Relaxed structures from a DFT study of these cases:
- a Si dangling bond (backed by two Ge and one Si) with added Cl near the interface of HfO2/SiO2 on Si0.75Ge0.25(001) strained to Si
- a Si dangling bond (backed by two Ge and one Si) near the interface of HfO2/SiO2 on Si0.75Ge0.25(001) strained to Si

They can include metastable forms and reference structures, such as a clean host or a free molecule. Learned potentials proposed many of the starting structures, and made any amorphous part.

A periodic cell (ClGe22H3Hf33O130Si100), relaxed in r2SCAN:
289
Lattice="10.8885 0 0 0 10.8885 0 1.0626 -0.3853 38.1647" pbc="T T T"
O 2.803 2.776 0.09
O 8.314 8.121 0.142
Si 4.021 3.861 0.223
Si 9.47 9.268 0.203
Si 1.554 1.758 0.328
Si 2.019 7.092 0.278
Si 4.082 9.433 0.316
Si 7.214 6.958 0.401
Si 7.528 1.843 0.463
Si 9.202 3.643 0.668
Si 0.24 8.135 1.495
Ge 2.808 0.08 1.563
Si 8.508 0.065 1.626
Si 5.675 2.784 1.6
Si 3.053 5.514 1.633
Ge 5.589 8.17 1.626
Ge 0.075 2.693 1.879
Ge 8.243 5.415 1.854
Si 4.292 1.387 2.947
Ge 1.563 4.215 3.021
Si 9.808 6.81 2.992
Si 1.507 9.518 2.978
Ge 7.014 9.617 2.965
Si 4.325 6.801 3.112
Si 9.735 1.245 3.235
Si 6.866 4.071 3.191
Si 5.603 0.038 4.377
Ge 2.94 2.747 4.379
Si 2.902 8.196 4.375
Ge 8.399 8.18 4.367
Si 8.326 2.7 4.461
Si 0.194 5.506 4.452
Si 5.615 5.473 4.549
Si 0.25 10.812 4.507
Si 1.582 1.367 5.81
Si 6.956 1.355 5.779
Si 4.241 4.107 5.828
Si 9.723 4.094 5.793
Si 7.031 6.835 5.83
Si 1.559 6.852 5.771
Si 4.274 9.546 5.774
Si 9.731 9.51 5.818
Si 2.956 0.04 7.175
Ge 8.342 0.001 7.164
Si 0.2 2.729 7.17
Ge 5.6 2.712 7.169
Ge 2.886 5.484 7.191
Si 8.397 5.473 7.181
Ge 11.061 8.134 7.198
Si 5.645 8.194 7.175
Si 9.727 1.371 8.542
Si 4.278 1.365 8.604
Si 1.525 4.101 8.569
Ge 6.99 4.119 8.555
Si 4.306 6.821 8.561
Si 9.711 6.789 8.62
Si 6.994 9.53 8.58
Ge 1.561 9.565 8.556
Si 5.677 0.024 9.95
Si 11.026 -0.001 9.924
Si 2.934 2.789 9.917
Ge 8.349 2.7 9.965
Si 11.079 5.439 9.971
Si 5.621 5.466 9.958
Ge 2.952 8.175 9.971
Si 8.348 8.178 9.959
Si 1.54 1.392 11.148
Si 9.688 4.108 11.307
Si 1.55 6.803 11.34
Si 6.973 6.825 11.304
Si 4.36 9.56 11.305
Si 6.99 1.34 11.409
Si 4.298 4.11 11.37
Si 9.684 9.54 11.366
Ge 2.945 0.103 12.524
Ge 11.044 2.652 12.563
Si 2.964 5.529 12.716
Ge 8.319 5.471 12.711
Si 11.084 8.176 12.695
Si 8.324 -0.028 12.812
Si 5.649 2.727 12.775
Ge 5.669 8.187 12.763
Ge 1.551 4.067 13.898
Si 1.633 9.591 13.891
Si 4.276 1.325 14.091
Si 9.756 1.312 14.082
Si 9.732 6.844 14.092
Si 6.97 4.097 14.177
Si 4.223 6.906 14.198
Ge 7.021 9.519 14.363
Si 2.629 2.497 15.244
Si 10.908 5.206 15.247
Si 0.533 0.171 15.316
Si 8.699 2.963 15.334
Si 3.245 8.762 15.367
Si 5.041 10.411 15.417
Si 5.825 5.753 15.46
Si 8.24 7.827 15.637
O 1.557 1.37 15.758
O 9.806 4.095 15.813
O 7.05 6.744 15.901
H 0.79 5.816 16.351
O 3.06 3.301 16.587
O 8.162 2.186 16.67
O 11.174 10.237 16.721
H 5.279 -0.045 16.825
O 2.46 8.637 16.837
O 5.095 5.406 16.877
O 8.889 8.071 17.131
Si 1.262 9.352 17.692
Si 2.585 3.373 18.13
O 6.464 3.551 18.051
Si 7.846 2.712 18.167
O 1.058 3.964 18.237
O 10.019 5.899 18.162
Si 5.301 4.65 18.282
Si 9.774 7.488 18.368
O 11.207 8.238 18.392
O 2.679 1.892 18.747
O 9.216 3.457 18.661
O 3.816 4.214 18.804
Si 10.493 4.48 18.811
O 1.95 10.255 18.845
O 7.431 1.497 19.123
O 5.938 5.579 19.447
Si 2.057 0.749 19.686
O 8.989 7.728 19.794
O 11.445 1.274 20.047
O 6.656 10.065 20.137
Si 7.521 0.54 20.408
O 10.722 4.731 20.381
O 9.117 0.253 20.589
O 2.919 0.562 21.035
Si 6.379 5.187 20.959
Si 10.378 1.028 21.209
O 7.823 4.528 21.228
Si 9.187 7.987 21.386
Hf 5.989 8.796 21.47
O 5.276 4.152 21.585
O 6.377 6.658 21.664
O 10.36 8.949 21.737
O 7.067 1.205 21.801
O 3.242 5.751 21.813
Hf 9.707 4.458 21.985
O 4.137 8.224 22.03
O 10.018 2.412 22.054
O 9.315 6.576 22.239
O 7.848 8.569 22.214
O 2.845 3.133 22.317
Si 3.88 4.359 22.34
O 1.539 7.69 22.303
O 11.03 0.275 22.491
Si 3.003 7.179 22.52
O 5.377 10.276 22.729
Hf 3.143 1.026 22.944
O 11.284 4.808 23.296
Hf 0.684 9.229 23.277
O 2.575 9.947 23.444
Hf 7.573 6.633 23.488
Hf 6.569 0.844 23.689
O 4.896 1.956 23.737
O 1.581 1.805 23.884
O 3.83 4.594 23.998
O 6.46 5.002 23.963
Hf 10.426 1.532 24.111
O 8.851 4.859 24.103
O 8.399 1.976 24.157
O 3.338 7.201 24.195
O 5.87 7.612 24.189
Hf 1.837 3.82 24.322
Hf 4.428 9.188 24.279
O 11.455 7.823 24.812
Hf 10.423 6.028 24.88
O 8.726 7.451 24.935
O 10.626 10.593 24.885
O 6.212 10.14 25.041
Hf 5.029 5.917 25.129
O 3.709 0.331 25.206
Hf 7.494 3.601 25.159
O 10.991 3.067 25.407
O 1.372 5.474 25.616
O 6.573 1.663 25.699
Hf 4.534 2.193 25.874
O 2.709 3.004 26.048
O 5.58 4.005 26.075
Hf 2.148 7.31 26.16
O 3.707 8.766 26.181
O 6.695 6.261 26.46
O 3.753 6.016 26.656
O 8.593 9.766 26.671
O 9.782 5.989 26.753
Hf 6.809 -0.25 26.905
Hf 8.29 7.58 26.927
Hf 10.512 10.412 26.941
O 1.445 0.768 26.992
O 1.271 9.111 27.017
O 7.99 3.748 27.051
Hf 3.008 10.467 27.052
O 9.916 1.446 27.181
Hf 0.93 2.707 27.303
O 4.683 0.879 27.501
O 6.487 8.801 27.69
Hf 6.502 4.905 28.03
O 1.939 6.897 28.222
O 9.964 7.94 28.166
O 7.261 1.126 28.338
O 10.384 3.905 28.341
Hf 8.871 2.49 28.525
O 2.232 3.784 28.466
O 4.896 3.652 28.587
Hf 3.37 5.464 28.641
O 8.011 6.168 28.685
Hf 9.944 5.846 28.894
O 5.222 6.371 28.987
O 2.749 9.723 29.015
O 10.609 10.329 29.023
Hf 0.82 8.505 29.128
Hf 5.594 1.878 29.347
O 0.919 1.853 29.493
O 7.286 3.459 29.548
Hf 5.771 8.309 29.52
O 5.414 10.467 29.797
O 3.727 1.494 30.043
Hf 2.353 2.955 30.341
O 11.059 6.924 30.259
O 9.269 1.874 30.421
O 2.918 5.096 30.53
O 7.387 8.193 30.502
Hf 10.89 0.48 30.738
Hf 3.613 10.353 30.654
O 9.516 4.673 30.843
O 4.389 8.442 30.995
O 0.888 9.348 31.039
O 5.83 2.514 31.384
Hf 7.915 3.224 31.543
O 1.933 0.845 31.758
O 1.036 3.685 31.765
Si 10.553 4.494 32.058
Si 7.701 8.383 32.075
O 3.47 3.356 32.23
O 7.083 4.909 32.247
Hf 11.149 7.851 32.291
O 9.859 0.085 32.424
O 2.375 7.193 32.394
O 9.155 7.815 32.357
O 7.445 9.927 32.455
Hf 2.487 5.167 32.602
Si 4.813 2.59 32.663
O 7.765 1.677 32.767
O 11.207 5.787 32.762
O 3.221 9.817 32.806
O 6.477 7.571 32.875
O 4.258 1.099 33.027
Si 8.383 0.225 33.065
Si 2.749 0.446 33.133
O 9.718 3.534 33.116
O 4.712 5.918 33.069
Hf 4.059 7.929 33.058
Si 6.358 5.923 33.24
O 5.414 3.305 34.002
O 11.176 8.715 34.077
O 1.953 0.699 34.479
O 2.44 5.21 34.564
O 8.234 0.046 34.69
O 7.142 5.865 34.671
Si 9.946 3.391 34.78
O 3.444 7.636 34.925
O 11.458 2.782 35.07
O 9.6 4.887 35.265
O 8.751 2.499 35.37
O 9.27 7.441 35.404
O 3.448 2.522 35.47
Si 5.076 2.776 35.524
Si 10.759 8.131 35.516
Si 1.919 1.922 35.559
Si 8.487 6.033 35.585
Si 2.479 6.478 35.566
Si 7.777 1.23 35.689
O 6.162 1.545 35.659
O 11.864 7.007 35.874
O 5.413 3.766 36.779
O 10.793 9.202 36.77
O 1.803 1.278 37.046
O 2.956 5.928 37.018
O 7.938 5.905 37.113
O 8.133 0.798 37.198
H 5.809 9.632 37.285
Cl 11.434 4.35 37.489
O 4.016 7.972 37.998

A periodic cell (ClGe22H3Hf33O130Si100), relaxed in r2SCAN:
289
Lattice="10.8885 0 0 0 10.8885 0 1.0626 -0.3853 38.1647" pbc="T T T"
O 2.821 2.883 0.102
Si 4.259 3.653 0.073
O 8.257 8.161 0.128
Si 9.443 9.278 0.187
Si 1.605 1.811 0.337
Si 4.088 9.459 0.251
Si 7.597 1.815 0.423
Si 7.17 6.983 0.398
Si 9.249 3.676 0.619
O 4.109 5.11 0.731
Si 0.241 8.175 1.429
Ge 2.819 0.094 1.529
Si 8.54 0.077 1.621
Si 5.759 2.678 1.599
Si 2.883 5.807 1.597
Ge 5.553 8.217 1.621
Ge 8.251 5.437 1.802
Ge 0.094 2.732 1.873
Si 4.299 1.379 2.938
Si 9.808 6.845 2.945
Si 1.47 9.579 2.942
Ge 6.998 9.659 2.942
Ge 1.568 4.305 2.961
Si 6.843 4.117 3.135
Si 4.209 6.966 3.136
Si 9.721 1.309 3.225
Ge 2.944 2.806 4.32
Ge 8.39 8.214 4.328
Si 5.602 0.065 4.384
Si 8.299 2.766 4.44
Si 0.187 5.553 4.423
Si 2.845 8.33 4.421
Si 0.227 -0.019 4.487
Si 5.548 5.535 4.464
Si 1.575 1.429 5.771
Si 6.948 1.407 5.765
Si 9.708 4.15 5.771
Si 4.231 4.156 5.79
Si 1.53 6.907 5.761
Si 6.992 6.872 5.773
Si 4.256 9.624 5.803
Si 9.713 9.55 5.791
Ge 8.331 0.043 7.144
Ge 5.584 2.765 7.148
Si 11.074 2.778 7.142
Si 8.365 5.525 7.146
Si 2.937 0.122 7.176
Ge 2.872 5.529 7.161
Si 5.629 8.231 7.156
Ge 11.034 8.182 7.189
Si 9.718 1.414 8.52
Si 1.511 4.149 8.545
Ge 6.977 4.166 8.536
Si 4.292 6.859 8.543
Ge 1.544 9.618 8.538
Si 4.264 1.43 8.601
Si 9.679 6.836 8.6
Si 6.978 9.572 8.559
Si 11.011 0.045 9.912
Si 5.661 0.067 9.932
Ge 8.337 2.743 9.944
Si 2.916 2.846 9.909
Si 5.606 5.508 9.945
Si 11.058 5.484 9.947
Si 8.327 8.224 9.948
Ge 2.937 8.219 9.951
Si 1.527 1.436 11.136
Si 9.677 4.148 11.291
Si 1.533 6.845 11.32
Si 6.957 6.866 11.294
Si 4.348 9.597 11.292
Si 6.978 1.38 11.392
Si 4.283 4.156 11.363
Si 9.668 9.582 11.353
Ge 2.931 0.142 12.508
Ge 11.032 2.693 12.553
Ge 8.307 5.509 12.698
Si 2.947 5.572 12.706
Si 11.068 8.215 12.681
Si 8.309 0.011 12.801
Si 5.635 2.764 12.761
Ge 5.655 8.222 12.758
Ge 1.541 4.104 13.894
Si 1.623 9.625 13.875
Si 9.746 1.347 14.07
Si 4.264 1.359 14.077
Si 9.721 6.879 14.083
Si 6.962 4.128 14.163
Si 4.213 6.934 14.196
Ge 7.012 9.554 14.359
Si 2.619 2.528 15.236
Si 10.894 5.24 15.241
Si 0.523 0.2 15.305
Si 8.688 2.994 15.326
Si 3.234 8.793 15.353
Si 5.027 10.446 15.406
Si 5.818 5.776 15.458
Si 8.231 7.857 15.637
O 1.545 1.402 15.748
O 9.79 4.13 15.806
O 7.036 6.779 15.889
H 0.771 5.851 16.348
O 3.057 3.319 16.584
O 8.153 2.211 16.659
O 11.165 10.264 16.71
H 5.259 -0.006 16.814
O 2.444 8.657 16.818
O 5.117 5.409 16.885
O 8.877 8.078 17.138
Si 1.251 9.373 17.678
Si 2.584 3.387 18.129
O 6.453 3.53 18.079
Si 7.849 2.711 18.168
O 1.057 3.976 18.234
O 10.023 5.911 18.176
Si 5.306 4.65 18.291
Si 9.77 7.5 18.373
O 11.198 8.262 18.384
O 2.68 1.906 18.747
O 9.215 3.467 18.655
O 3.814 4.228 18.804
Si 10.493 4.487 18.815
O 1.951 10.269 18.83
O 7.469 1.476 19.115
O 5.947 5.57 19.462
Si 2.064 0.756 19.682
O 8.994 7.733 19.808
O 0.564 1.274 20.054
O 6.676 10.05 20.142
Si 7.54 0.528 20.41
O 10.725 4.719 20.388
O 9.134 0.235 20.611
O 2.931 0.554 21.026
Si 6.394 5.167 20.971
Si 10.397 1.014 21.224
O 7.838 4.505 21.237
Si 9.196 7.971 21.403
Hf 6.008 8.775 21.47
O 5.293 4.13 21.599
O 6.394 6.636 21.683
O 7.076 1.198 21.797
O 3.262 5.726 21.837
O 10.371 8.927 21.764
Hf 9.721 4.441 21.998
O 10.038 2.395 22.072
O 4.164 8.197 22.067
O 9.321 6.556 22.248
O 7.857 8.554 22.231
O 2.859 3.112 22.328
O 1.562 7.666 22.318
Si 3.9 4.332 22.36
O 11.062 0.257 22.497
Si 3.023 7.151 22.546
O 5.4 10.249 22.731
Hf 3.156 1 22.939
O 11.303 4.785 23.312
Hf 0.706 9.204 23.293
O 2.597 9.926 23.449
Hf 7.583 6.606 23.509
Hf 6.589 0.821 23.685
O 4.908 1.924 23.736
O 1.608 1.78 23.903
O 3.852 4.56 24.021
O 6.476 4.973 23.991
Hf 10.45 1.51 24.124
O 8.869 4.833 24.115
O 8.421 1.945 24.168
O 3.354 7.167 24.221
O 5.886 7.576 24.225
Hf 1.854 3.795 24.341
Hf 4.452 9.16 24.288
O 11.478 7.795 24.828
Hf 10.443 6.002 24.898
O 10.651 10.567 24.89
O 8.743 7.417 24.956
O 6.246 10.111 25.037
O 3.738 0.293 25.218
Hf 7.513 3.571 25.175
Hf 5.045 5.883 25.166
O 11.015 3.039 25.426
O 1.393 5.445 25.634
O 6.588 1.635 25.697
Hf 4.549 2.162 25.868
O 2.728 2.979 26.072
O 5.598 3.969 26.103
Hf 2.176 7.274 26.184
O 3.733 8.734 26.194
O 6.715 6.23 26.493
O 3.775 5.981 26.7
O 8.63 9.722 26.684
O 9.805 5.957 26.773
Hf 10.548 10.383 26.942
Hf 6.85 10.6 26.899
O 1.474 0.738 27.004
Hf 8.318 7.538 26.952
O 1.298 9.077 27.032
O 8.009 3.718 27.064
Hf 3.037 10.436 27.067
O 9.942 1.411 27.185
Hf 0.965 2.682 27.33
O 4.695 0.867 27.51
O 6.51 8.78 27.705
Hf 6.522 4.876 28.062
O 1.968 6.872 28.25
O 9.986 7.892 28.203
O 7.281 1.091 28.334
O 10.403 3.87 28.354
Hf 8.891 2.454 28.525
O 2.25 3.779 28.502
O 4.913 3.648 28.64
Hf 3.394 5.448 28.711
O 8.039 6.124 28.713
Hf 9.97 5.805 28.923
O 5.248 6.357 29.024
O 2.782 9.693 29.029
O 10.643 10.289 29.023
Hf 0.847 8.462 29.142
Hf 5.606 1.838 29.336
O 0.948 1.837 29.5
Hf 5.791 8.296 29.539
O 7.322 3.424 29.559
O 5.428 10.447 29.808
O 3.74 1.476 30.061
O 11.096 6.875 30.285
O 9.299 1.833 30.421
Hf 2.37 2.945 30.379
O 7.415 8.159 30.503
O 2.916 5.077 30.605
Hf 10.924 0.441 30.723
Hf 3.631 10.327 30.675
O 9.573 4.624 30.882
O 4.422 8.426 31.035
O 0.929 9.295 31.045
O 5.881 2.413 31.36
Hf 7.959 3.161 31.553
O 1.941 0.799 31.759
O 1.081 3.62 31.855
Si 10.602 4.451 32.107
Si 7.735 8.313 32.079
O 3.52 3.316 32.249
O 7.08 4.841 32.23
O 9.187 7.733 32.349
Hf 11.186 7.798 32.301
O 9.902 0.005 32.389
O 2.413 7.129 32.462
O 7.481 9.853 32.478
Si 4.846 2.494 32.612
Hf 2.552 5.116 32.743
O 7.825 1.602 32.772
O 11.262 5.735 32.829
O 3.193 9.751 32.827
O 6.502 7.5 32.869
O 4.26 1.012 32.977
Si 8.444 0.147 33.055
Si 2.738 0.383 33.135
O 4.725 5.864 33.118
Hf 4.09 7.898 33.096
O 9.732 3.511 33.156
Si 6.378 5.855 33.238
O 5.497 3.176 33.935
O 11.16 8.702 34.067
O 1.945 0.657 34.479
O 8.377 -0.054 34.682
O 2.55 5.233 34.745
O 7.168 5.786 34.66
Si 9.96 3.344 34.813
O 3.484 7.667 34.979
O 11.491 2.762 35.094
O 3.517 2.417 35.419
O 8.771 2.419 35.364
Si 5.161 2.572 35.412
O 9.599 4.82 35.351
O 9.264 7.393 35.386
O 6.201 1.302 35.509
Si 10.737 8.115 35.502
Si 1.956 1.884 35.553
Si 8.486 5.988 35.601
Si 7.833 1.114 35.652
Si 2.521 6.551 35.725
O 11.844 6.987 35.846
O 5.615 3.513 36.643
O 10.767 9.194 36.748
O 1.858 1.286 37.055
O 7.897 5.919 37.114
O 8.131 0.75 37.19
H 5.856 9.717 37.276
Cl 11.585 4.392 37.497
O 4.068 8.007 37.827
Si 2.968 6.807 38.122

A periodic cell (ClGe22H3Hf33O130Si100), relaxed in HSE06:
289
Lattice="10.8885 0 0 0 10.8885 0 1.0626 -0.3853 38.1647" pbc="T T T"
O 2.811 2.767 0.118
Si 4.025 3.853 0.24
O 8.317 8.123 0.17
Si 9.475 9.263 0.219
Si 1.562 1.752 0.343
Si 2.019 7.09 0.289
Si 4.079 9.428 0.326
Si 7.218 6.96 0.414
Si 7.529 1.842 0.486
Si 9.195 3.635 0.699
Si 0.244 8.131 1.51
Ge 2.812 0.076 1.579
Si 8.512 0.061 1.638
Si 5.677 2.781 1.619
Si 3.057 5.511 1.64
Ge 5.588 8.168 1.638
Ge 0.079 2.688 1.894
Ge 8.242 5.416 1.872
Si 4.297 1.383 2.96
Ge 1.567 4.216 3.029
Si 9.813 6.808 3.004
Si 1.509 9.514 2.991
Ge 7.015 9.616 2.973
Si 4.328 6.794 3.123
Si 9.739 1.237 3.247
Si 6.866 4.068 3.207
Si 5.606 0.035 4.386
Ge 2.943 2.744 4.386
Si 2.906 8.192 4.381
Ge 8.402 8.178 4.373
Si 8.33 2.697 4.466
Si 0.196 5.503 4.461
Si 0.254 10.807 4.518
Si 5.617 5.471 4.561
Si 1.585 1.365 5.816
Si 6.959 1.354 5.781
Si 4.242 4.105 5.834
Si 9.726 4.09 5.798
Si 7.035 6.833 5.837
Si 1.562 6.85 5.774
Si 4.277 9.543 5.779
Si 9.733 9.507 5.824
Si 2.96 0.039 7.176
Ge 8.346 0.001 7.165
Si 0.203 2.727 7.172
Ge 5.603 2.71 7.172
Ge 2.887 5.483 7.194
Si 8.401 5.471 7.183
Ge 11.064 8.131 7.201
Si 5.649 8.193 7.178
Si 9.731 1.37 8.542
Si 4.281 1.363 8.606
Si 1.527 4.098 8.569
Ge 6.994 4.118 8.555
Si 4.311 6.82 8.56
Si 9.714 6.786 8.621
Si 6.997 9.529 8.58
Ge 1.565 9.565 8.556
Si 5.681 0.023 9.947
Si 11.028 -0.002 9.92
Si 2.937 2.789 9.913
Ge 8.353 2.698 9.964
Si 11.084 5.438 9.969
Si 5.623 5.466 9.954
Ge 2.957 8.175 9.97
Si 8.351 8.178 9.954
Si 1.542 1.391 11.139
Si 9.693 4.109 11.302
Si 1.553 6.802 11.335
Si 6.974 6.826 11.294
Si 4.367 9.559 11.302
Si 6.992 1.338 11.406
Si 4.3 4.11 11.364
Si 9.687 9.54 11.358
Ge 2.95 0.105 12.515
Ge 11.047 2.65 12.555
Si 2.973 5.534 12.707
Ge 8.322 5.474 12.699
Si 11.086 8.176 12.685
Si 8.328 -0.031 12.803
Si 5.649 2.727 12.766
Ge 5.676 8.186 12.757
Ge 1.557 4.07 13.884
Si 1.637 9.589 13.877
Si 4.279 1.327 14.081
Si 9.758 1.309 14.072
Si 9.732 6.847 14.079
Si 6.972 4.099 14.159
Si 4.231 6.906 14.192
Ge 7.028 9.516 14.354
Si 2.631 2.498 15.232
Si 10.904 5.205 15.226
Si 0.54 0.171 15.298
Si 8.696 2.963 15.315
Si 3.252 8.765 15.349
Si 5.046 10.41 15.397
Si 5.836 5.753 15.451
Si 8.246 7.827 15.631
O 1.558 1.372 15.729
O 9.799 4.096 15.779
O 7.058 6.745 15.886
H 0.775 5.808 16.339
O 3.051 3.295 16.579
O 8.157 2.197 16.654
O 11.19 10.243 16.705
H 5.283 -0.052 16.805
O 2.474 8.649 16.821
O 5.119 5.395 16.869
O 8.897 8.067 17.123
Si 1.277 9.362 17.675
Si 2.583 3.378 18.121
O 6.464 3.536 18.061
Si 7.854 2.714 18.155
O 1.063 3.978 18.234
O 10.039 5.912 18.166
Si 5.309 4.643 18.276
Si 9.79 7.499 18.361
O 11.22 8.25 18.371
O 9.218 3.474 18.634
O 2.666 1.903 18.746
O 3.82 4.214 18.785
Si 10.497 4.487 18.806
O 1.962 10.263 18.83
O 7.465 1.493 19.112
O 5.94 5.568 19.446
Si 2.056 0.752 19.678
O 9.016 7.746 19.79
O 11.44 1.255 20.044
O 6.658 10.072 20.128
Si 7.525 0.542 20.403
O 10.71 4.716 20.377
O 9.116 0.249 20.606
O 2.918 0.575 21.025
Si 6.374 5.186 20.961
Si 10.38 1.023 21.213
O 7.813 4.531 21.242
Si 9.192 7.984 21.386
Hf 5.99 8.795 21.453
O 5.267 4.163 21.59
O 6.368 6.658 21.66
O 7.06 1.208 21.789
O 3.238 5.762 21.826
O 10.351 8.942 21.776
Hf 9.701 4.457 21.986
O 4.146 8.229 22.035
O 10.024 2.407 22.054
O 9.309 6.57 22.228
O 7.844 8.555 22.198
O 2.845 3.149 22.328
O 1.551 7.708 22.308
Si 3.877 4.372 22.35
O 11.035 0.276 22.493
Si 3.01 7.192 22.528
O 5.406 10.259 22.732
Hf 3.131 1.036 22.934
O 11.269 4.803 23.305
Hf 0.694 9.237 23.29
O 2.59 9.96 23.442
Hf 7.569 6.633 23.482
Hf 6.572 0.848 23.679
O 4.886 1.939 23.73
O 1.578 1.82 23.876
O 3.832 4.603 24.004
O 6.462 5.007 23.978
Hf 10.43 1.542 24.108
O 8.847 4.864 24.102
O 8.399 1.984 24.157
O 3.343 7.213 24.2
O 5.873 7.608 24.201
Hf 1.836 3.83 24.33
Hf 4.439 9.194 24.283
O 11.457 7.829 24.818
Hf 10.42 6.034 24.881
O 8.724 7.442 24.933
O 10.635 10.611 24.891
O 6.216 10.155 25.046
Hf 5.035 5.917 25.143
O 3.708 0.332 25.222
Hf 7.492 3.608 25.169
O 10.999 3.064 25.413
O 1.37 5.484 25.609
O 6.569 1.676 25.683
Hf 4.532 2.188 25.864
O 2.708 3.006 26.045
O 5.579 4.007 26.085
Hf 2.151 7.315 26.166
O 3.703 8.774 26.182
O 6.696 6.263 26.475
O 3.75 6.025 26.662
O 8.605 9.768 26.674
O 9.782 5.996 26.756
Hf 6.823 -0.244 26.906
Hf 8.298 7.578 26.931
Hf 10.523 10.426 26.947
O 1.453 0.771 27.007
O 1.276 9.118 27.028
O 7.983 3.75 27.063
Hf 3.014 10.469 27.065
O 9.927 1.454 27.199
Hf 0.933 2.709 27.312
O 4.689 0.895 27.502
O 6.503 8.816 27.701
Hf 6.508 4.914 28.045
O 1.94 6.9 28.223
O 9.971 7.932 28.174
O 7.261 1.138 28.334
O 10.386 3.91 28.346
Hf 8.872 2.498 28.535
O 2.239 3.784 28.473
O 4.906 3.672 28.615
Hf 3.375 5.467 28.647
O 8.018 6.174 28.69
Hf 9.951 5.854 28.898
O 5.22 6.388 28.992
O 2.758 9.722 29.028
O 10.618 10.327 29.025
Hf 0.824 8.507 29.132
Hf 5.599 1.884 29.353
O 0.924 1.859 29.512
Hf 5.781 8.323 29.53
O 7.292 3.459 29.563
O 5.414 10.473 29.793
O 3.736 1.5 30.053
Hf 2.361 2.961 30.349
O 11.063 6.928 30.264
O 9.267 1.869 30.424
O 2.912 5.095 30.532
O 7.392 8.212 30.517
Hf 10.892 0.478 30.742
Hf 3.621 10.361 30.665
O 9.533 4.659 30.865
O 4.409 8.461 31.014
O 0.882 9.348 31.043
O 5.844 2.505 31.399
Hf 7.926 3.222 31.557
O 1.943 0.835 31.765
O 1.056 3.685 31.784
Si 10.572 4.488 32.075
Si 7.715 8.391 32.086
O 3.491 3.368 32.227
O 7.096 4.905 32.27
Hf 11.158 7.85 32.298
O 9.869 0.091 32.432
O 2.393 7.198 32.404
O 9.168 7.823 32.357
O 7.462 9.929 32.479
Hf 2.503 5.173 32.608
Si 4.821 2.59 32.67
O 7.787 1.679 32.781
O 11.227 5.787 32.761
O 3.235 9.822 32.816
O 6.498 7.573 32.884
O 4.257 1.105 33.031
Si 8.4 0.23 33.08
Si 2.755 0.446 33.141
O 9.747 3.534 33.14
O 4.735 5.931 33.082
Hf 4.075 7.934 33.072
Si 6.378 5.929 33.253
O 5.413 3.296 34.015
O 11.178 8.705 34.089
O 1.96 0.702 34.485
O 2.458 5.225 34.568
O 8.252 0.051 34.705
O 7.158 5.876 34.684
Si 9.967 3.39 34.802
O 3.461 7.641 34.938
O 11.478 2.782 35.095
O 9.603 4.882 35.283
O 8.778 2.492 35.387
O 9.287 7.433 35.424
O 3.463 2.506 35.489
Si 5.088 2.765 35.536
Si 10.773 8.127 35.53
Si 1.933 1.913 35.575
Si 8.498 6.033 35.602
Si 2.497 6.485 35.575
Si 7.796 1.233 35.703
O 6.183 1.546 35.665
O 11.884 7.012 35.883
O 5.419 3.746 36.797
O 10.803 9.191 36.789
O 2.958 5.931 37.03
O 1.822 1.264 37.058
O 7.945 5.911 37.126
O 8.141 0.81 37.215
H 5.802 9.626 37.294
Cl 11.413 4.331 37.511
O 4.009 7.973 38.018
